Relaxed structures: P4/mmm SrNb4O6(001) on Fm-3m TaN(100)

5 cells of SrNb4O6(001) on 9 of TaN(100), with [2-10] along [011]; the film is strained by +0.0% and +0.0% in the plane and +0.1% along its normal. The learned potential PET-MAD placed the film on the substrate, for up to three pairs of terminations. DFT then relaxed up to 6 Å on each side of the interface, with the rest of the substrate held and the rest of the film rigid, and the same atoms of each slab alone.

The interface (54 N, 40 Nb, 60 O, 10 Sr and 54 Ta atoms), relaxed in r2SCAN+rVV10:
218
Lattice="9.3095 0 0 0 9.3095 0 0 0 40.96" pbc="T T F"
N 2.826 3.003 6.56
N 5.929 3.003 6.56
N 9.032 3.003 6.56
N 2.826 6.106 6.56
N 5.929 6.106 6.56
N 9.032 6.106 6.56
N 2.826 9.209 6.56
N 5.929 9.209 6.56
N 9.032 9.209 6.56
Ta 1.272 1.448 6.921
Ta 4.376 1.448 6.921
Ta 7.479 1.448 6.921
Ta 1.272 4.551 6.921
Ta 4.376 4.551 6.921
Ta 7.479 4.551 6.921
Ta 1.272 7.654 6.921
Ta 4.376 7.654 6.921
Ta 7.479 7.654 6.921
Ta 2.865 3.025 8.846
Ta 5.969 3.025 8.846
Ta 9.072 3.025 8.846
Ta 2.865 6.128 8.846
Ta 5.969 6.128 8.846
Ta 9.072 6.128 8.846
Ta 2.865 9.231 8.846
Ta 5.969 9.231 8.846
Ta 9.072 9.231 8.846
N 1.314 1.476 9.097
N 4.418 1.476 9.097
N 7.521 1.476 9.097
N 1.314 4.58 9.097
N 4.418 4.58 9.097
N 7.521 4.58 9.097
N 1.314 7.683 9.097
N 4.418 7.683 9.097
N 7.521 7.683 9.097
N 2.802 3.011 11.101
N 5.905 3.011 11.101
N 9.009 3.011 11.101
N 2.802 6.114 11.101
N 5.905 6.114 11.101
N 9.009 6.114 11.101
N 2.802 9.217 11.101
N 5.905 9.217 11.101
N 9.009 9.217 11.101
Ta 1.259 1.462 11.312
Ta 4.362 1.462 11.312
Ta 7.465 1.462 11.312
Ta 1.259 4.565 11.312
Ta 4.362 4.565 11.312
Ta 7.465 4.565 11.312
Ta 1.259 7.668 11.312
Ta 4.362 7.668 11.312
Ta 7.465 7.668 11.312
Ta 3.114 0.145 13.271
Ta 6.2 0.149 13.275
Ta 9.305 0.137 13.277
Ta 0.001 3.254 13.271
Ta 3.1 3.262 13.275
Ta 6.201 3.258 13.263
Ta 0 6.371 13.271
Ta 3.11 6.361 13.28
Ta 6.189 6.366 13.277
N 1.548 1.689 13.572
N 4.649 1.692 13.593
N 7.744 1.698 13.571
N 1.54 4.808 13.588
N 4.64 4.811 13.593
N 7.743 4.809 13.577
N 1.556 7.9 13.593
N 7.735 7.894 13.596
N 4.639 7.902 13.651
N 9.189 0.1 15.506
N 3.038 3.156 15.522
N 6.118 3.222 15.506
N 9.225 3.173 15.542
N 9.287 6.286 15.534
N 3.056 0.139 15.609
N 6.184 0.071 15.594
N 3.002 6.329 15.63
N 6.136 6.264 15.618
Ta 4.614 1.588 15.797
Ta 1.445 1.668 15.785
Ta 7.668 1.653 15.786
Ta 1.458 4.693 15.81
Ta 7.725 4.703 15.8
Ta 4.56 4.799 15.797
Ta 7.656 7.804 15.804
Ta 1.524 7.909 15.794
Ta 4.6 7.866 15.914
Ta 0.044 0.077 17.606
Ta 6.142 3.173 17.611
Ta 3.166 3.306 17.62
Ta 9.196 6.44 17.633
Ta 6.054 0.282 17.876
Ta 0.02 3.249 17.897
Ta 3.227 6.124 17.897
Ta 6.338 6.481 17.886
Ta 2.917 9.264 17.891
N 1.579 1.681 18.03
N 7.765 1.667 18.037
N 7.718 4.77 18.041
N 4.474 1.699 18.071
N 4.831 4.745 18.097
N 1.516 4.824 18.061
N 1.496 7.711 18.087
N 7.754 8.08 18.096
N 4.623 7.865 18.176
O 0.009 3.232 20.06
O 5.803 0.793 20.185
O 3.483 5.615 20.194
O 6.886 6.712 20.192
O 2.409 9.024 20.187
Sr 8.224 0.514 20.483
Sr 2.676 2.139 20.485
Sr 6.621 4.282 20.487
Sr 1.057 5.88 20.495
Sr 4.645 7.863 20.65
O 4.648 3.207 21.785
O 9.303 7.86 21.787
O 0.859 1.325 22.025
O 7.422 2.336 22.024
O 1.876 4.072 22.046
O 8.43 5.087 22.041
Nb 5.574 1.355 22.081
Nb 9.302 3.204 22.064
Nb 3.722 5.057 22.086
Nb 7.45 6.936 22.085
Nb 1.843 8.788 22.081
O 3.743 0.47 22.331
O 5.552 5.944 22.331
O 2.731 6.958 22.332
O 6.564 8.768 22.331
O 5.647 1.514 23.993
O 9.298 3.199 23.989
O 3.653 4.901 23.998
O 7.605 6.868 23.998
O 1.685 8.861 23.993
Sr 4.649 7.859 24.231
Sr 8.363 0.42 24.265
Sr 2.78 2.267 24.264
Sr 6.517 4.144 24.264
Sr 0.933 5.992 24.264
O 3.716 0.412 25.938
O 0.924 1.344 25.936
O 7.44 2.274 25.938
O 4.648 3.206 25.936
O 1.854 4.136 25.938
O 8.372 5.068 25.936
O 5.578 5.998 25.938
O 2.786 6.93 25.936
O 9.302 7.86 25.938
O 6.51 8.792 25.936
Nb 5.578 1.344 26.114
Nb 9.302 3.206 26.114
Nb 3.716 5.068 26.114
Nb 7.44 6.929 26.114
Nb 1.854 8.791 26.114
Nb 3.716 0.415 28.064
Nb 0.924 1.343 28.062
Nb 7.44 2.277 28.064
Nb 4.648 3.205 28.062
Nb 1.854 4.139 28.064
Nb 8.371 5.067 28.062
Nb 5.578 6.001 28.064
Nb 2.786 6.929 28.062
Nb 9.302 7.863 28.064
Nb 6.51 8.791 28.062
O 8.37 0.413 28.157
O 2.784 2.275 28.157
O 6.508 4.137 28.157
O 0.922 5.999 28.157
O 4.646 7.861 28.157
O 3.715 0.415 30.192
O 0.925 1.343 30.193
Nb 5.578 1.342 30.192
O 7.439 2.277 30.192
O 4.649 3.205 30.193
Nb 9.302 3.204 30.192
O 1.853 4.139 30.192
Nb 3.716 5.066 30.192
O 8.373 5.067 30.193
O 5.577 6.001 30.192
O 2.787 6.929 30.193
Nb 7.44 6.928 30.192
O 9.301 7.862 30.192
Nb 1.854 8.79 30.192
O 6.511 8.791 30.193
O 8.37 0.413 32.218
O 2.784 2.275 32.218
O 6.508 4.137 32.218
O 0.923 5.998 32.218
O 4.646 7.86 32.218
Nb 3.714 0.413 32.39
Nb 0.926 1.34 32.389
Nb 7.437 2.275 32.39
Nb 4.65 3.202 32.389
Nb 1.852 4.137 32.39
Nb 8.374 5.064 32.389
Nb 5.575 5.999 32.39
Nb 2.788 6.926 32.389
Nb 9.299 7.86 32.39
Nb 6.512 8.788 32.389
Nb 5.581 1.351 34.298
Nb 9.305 3.213 34.298
Nb 3.72 5.074 34.298
Nb 7.443 6.936 34.298
Nb 1.858 8.798 34.298
O 3.714 0.418 34.425
O 0.922 1.346 34.426
O 7.437 2.28 34.425
O 4.646 3.208 34.426
O 1.852 4.142 34.425
O 8.37 5.07 34.426
O 5.575 6.004 34.425
O 2.784 6.932 34.426
O 9.299 7.866 34.425
O 6.508 8.794 34.426

The strained slab of P4/mmm SrNb4O6(001) alone (40 Nb, 60 O and 10 Sr atoms), relaxed in r2SCAN+rVV10:
110
Lattice="9.3095 0 0 0 9.3095 0 0 0 28" pbc="T T F"
O 5.348 0.914 6.928
O 8.719 2.873 6.865
O 3.552 5.277 6.925
O 6.895 6.665 6.931
O 2.016 8.489 6.912
Sr 2.741 1.852 7.14
Sr 1.03 5.938 7.127
Sr 8.032 0.394 7.15
Sr 6.447 4.095 7.154
Sr 4.502 7.668 7.17
O 1.702 3.893 8.542
O 0.759 1.159 8.65
O 4.497 3.033 8.624
O 9.115 7.718 8.583
Nb 9.177 3.049 8.729
O 8.298 4.935 8.726
Nb 3.586 4.864 8.809
Nb 7.314 6.774 8.805
Nb 1.67 8.616 8.822
Nb 5.416 1.178 8.856
O 7.216 2.103 8.9
O 6.366 8.626 8.938
O 3.521 0.246 8.959
O 5.41 5.762 9.024
O 2.569 6.732 9.022
O 9.17 3.018 10.683
O 3.417 4.708 10.735
O 7.379 6.731 10.743
O 1.518 8.651 10.749
O 5.325 1.227 10.777
Sr 8.176 0.225 11.015
Sr 2.595 2.071 11.035
Sr 6.33 3.946 11.001
Sr 0.745 5.803 11.016
Sr 4.457 7.672 10.959
O 3.513 0.214 12.684
O 0.721 1.146 12.682
O 7.237 2.076 12.684
O 4.445 3.008 12.682
O 1.651 3.938 12.684
O 8.168 4.87 12.682
O 5.375 5.8 12.684
O 2.583 6.732 12.682
O 9.099 7.662 12.684
O 6.307 8.594 12.682
Nb 5.375 1.146 12.859
Nb 9.098 3.008 12.859
Nb 3.513 4.87 12.859
Nb 7.237 6.731 12.859
Nb 1.651 8.593 12.859
Nb 3.513 0.217 14.809
Nb 0.721 1.145 14.808
Nb 7.237 2.079 14.809
Nb 4.445 3.007 14.808
Nb 1.651 3.941 14.809
Nb 8.168 4.869 14.808
Nb 5.375 5.803 14.809
Nb 2.583 6.731 14.808
Nb 9.098 7.665 14.809
Nb 6.306 8.593 14.808
O 8.167 0.215 14.903
O 2.581 2.077 14.903
O 6.305 3.939 14.903
O 0.719 5.801 14.903
O 4.443 7.663 14.903
O 3.512 0.217 16.938
O 0.722 1.145 16.938
Nb 5.375 1.145 16.938
O 7.236 2.079 16.938
O 4.446 3.007 16.938
Nb 9.099 3.006 16.938
O 1.65 3.941 16.938
Nb 3.513 4.868 16.938
O 8.17 4.869 16.938
O 5.374 5.803 16.938
O 2.584 6.731 16.938
Nb 7.237 6.73 16.938
O 9.098 7.665 16.938
Nb 1.651 8.592 16.938
O 6.308 8.593 16.938
O 8.167 0.215 18.964
O 2.581 2.077 18.964
O 6.305 3.939 18.964
O 0.719 5.8 18.964
O 4.443 7.662 18.964
Nb 3.51 0.215 19.136
Nb 0.723 1.142 19.135
Nb 7.234 2.077 19.136
Nb 4.447 3.004 19.135
Nb 1.649 3.939 19.136
Nb 8.171 4.866 19.135
Nb 5.372 5.801 19.136
Nb 2.585 6.728 19.135
Nb 9.096 7.662 19.136
Nb 6.309 8.59 19.135
Nb 5.378 1.153 21.044
Nb 9.102 3.015 21.044
Nb 3.516 4.877 21.044
Nb 7.24 6.738 21.044
Nb 1.654 8.6 21.044
O 3.51 0.22 21.171
O 0.719 1.148 21.172
O 7.234 2.082 21.171
O 4.443 3.01 21.172
O 1.649 3.944 21.171
O 8.166 4.872 21.172
O 5.372 5.806 21.171
O 2.581 6.734 21.172
O 9.096 7.668 21.171
O 6.305 8.596 21.172

The strained slab of P4/mmm SrNb4O6(001) alone (40 Nb, 60 O and 10 Sr atoms), relaxed in r2SCAN+rVV10:
110
Lattice="9.3095 0 0 0 9.3095 0 0 0 28" pbc="T T F"
O 0.461 0.205 6.877
O 6.979 1.136 6.877
O 4.185 2.067 6.877
O 1.392 2.998 6.877
O 7.909 3.928 6.877
O 5.116 4.86 6.877
O 2.323 5.791 6.877
O 8.84 6.722 6.877
O 6.047 7.652 6.877
O 3.253 8.583 6.877
Nb 2.323 1.136 6.981
Nb 6.047 2.998 6.981
Nb 0.461 4.86 6.982
Nb 4.185 6.721 6.981
Nb 7.909 8.584 6.981
Nb 0.462 0.205 8.906
Nb 6.978 1.136 8.906
Nb 4.185 2.067 8.906
Nb 1.393 2.997 8.906
Nb 7.909 3.929 8.906
Nb 5.116 4.86 8.906
Nb 2.323 5.791 8.906
Nb 8.84 6.721 8.906
Nb 6.047 7.652 8.906
Nb 3.254 8.584 8.906
O 5.116 0.205 9.057
O 8.84 2.067 9.057
O 3.254 3.929 9.057
O 6.978 5.79 9.057
O 1.392 7.652 9.057
O 0.461 0.205 11.082
Nb 2.323 1.136 11.092
O 6.978 1.136 11.083
O 4.185 2.067 11.083
O 1.393 2.998 11.083
Nb 6.047 2.998 11.093
O 7.909 3.929 11.083
Nb 0.461 4.86 11.093
O 5.116 4.86 11.083
O 2.323 5.79 11.083
Nb 4.185 6.721 11.092
O 8.84 6.722 11.083
O 6.047 7.652 11.083
O 3.254 8.584 11.083
Nb 7.909 8.584 11.092
O 5.116 0.204 13.11
O 8.839 2.066 13.11
O 3.254 3.928 13.11
O 6.977 5.79 13.11
O 1.392 7.652 13.11
Nb 0.461 0.206 13.202
Nb 6.979 1.136 13.203
Nb 4.185 2.068 13.202
Nb 1.393 2.998 13.203
Nb 7.909 3.93 13.202
Nb 5.117 4.86 13.203
Nb 2.323 5.792 13.202
Nb 8.841 6.722 13.203
Nb 6.047 7.654 13.202
Nb 3.255 8.584 13.203
Nb 2.324 1.136 15.152
Nb 6.048 2.998 15.152
Nb 0.462 4.86 15.152
Nb 4.186 6.722 15.152
Nb 7.909 8.584 15.152
O 0.461 0.207 15.327
O 6.98 1.136 15.329
O 4.184 2.069 15.327
O 1.395 2.998 15.329
O 7.908 3.931 15.327
O 5.119 4.86 15.329
O 2.322 5.793 15.327
O 8.842 6.722 15.329
O 6.046 7.654 15.327
O 3.257 8.584 15.329
Sr 5.127 0.214 17.044
Sr 8.851 2.075 17.044
Sr 3.265 3.937 17.044
Sr 6.989 5.799 17.044
Sr 1.404 7.661 17.044
O 2.31 1.125 17.269
O 6.034 2.987 17.269
O 0.448 4.849 17.269
O 4.172 6.71 17.269
O 7.895 8.572 17.269
O 0.455 0.206 19.22
Nb 2.325 1.138 19.219
O 6.984 1.138 19.219
O 4.178 2.068 19.22
O 1.398 3 19.219
Nb 6.048 3 19.219
O 7.902 3.929 19.22
Nb 0.463 4.862 19.219
O 5.122 4.861 19.219
O 2.316 5.791 19.22
Nb 4.186 6.723 19.219
O 8.846 6.723 19.219
O 6.04 7.653 19.22
O 3.26 8.585 19.219
Nb 7.91 8.585 19.219
Sr 5.131 0.217 20.807
Sr 8.855 2.079 20.807
Sr 3.27 3.941 20.807
Sr 6.993 5.802 20.807
Sr 1.408 7.664 20.807
O 2.297 1.112 21.16
O 6.021 2.974 21.16
O 0.435 4.835 21.16
O 4.159 6.697 21.16
O 7.883 8.559 21.16
